Relaxed crystal structures

CsBi2CuS4 (Cmc21), relaxed in r2SCAN:
{"group": "Cmc2_1", "cell": {"a": 4.062, "b": 14.283, "c": 14.88}, "sites": [["Cs", "4a", 0, 0.1076, 0], ["Bi", "4a", 0, 0.3564, 0.2051], ["Bi", "4a", 0, 0.3753, 0.8136], ["Cu", "4a", 0, 0.1532, 0.5158], ["S", "4a", 0, 0.0038, 0.7659], ["S", "4a", 0, 0.2512, 0.6393], ["S", "4a", 0, 0.2595, 0.3544], ["S", "4a", 0, 0.4096, 0.9869]]}

CuMg2BS4 (I-4), relaxed in r2SCAN:
{"group": "I-4", "cell": {"a": 5.32, "c": 10.172}, "sites": [["Cu", "2a", 0, 0, 0], ["Mg", "2b", 0, 0, 0.5], ["Mg", "2c", 0, 0.5, 0.25], ["B", "2d", 0, 0.5, 0.75], ["S", "8g", 0.1997, 0.2813, 0.8633]]}
